Relaxed surfaces of MgIn2S4 (R-3m)

Miller indices refer to the conventional cell with roughly a = 3.8 Å, c = 35.3 Å. A slab's termination, or an adsorbate's site, needn't be the most stable one. Unless it was free, the lattice is the bulk crystal's, which may come from another functional.

A (0001) slab (2 In, 1 Mg and 4 S atoms), relaxed in r2SCAN+rVV10:
7
Lattice="3.7696 0 0 -1.8848 3.2645 0 0 0 23.3441" pbc="T T F"
S 0 0 7.164
In 1.885 1.088 8.402
S 0 2.176 10.209
Mg 0 0 11.672
S 1.885 1.088 13.135
In 0 2.176 14.942
S 0 0 16.18
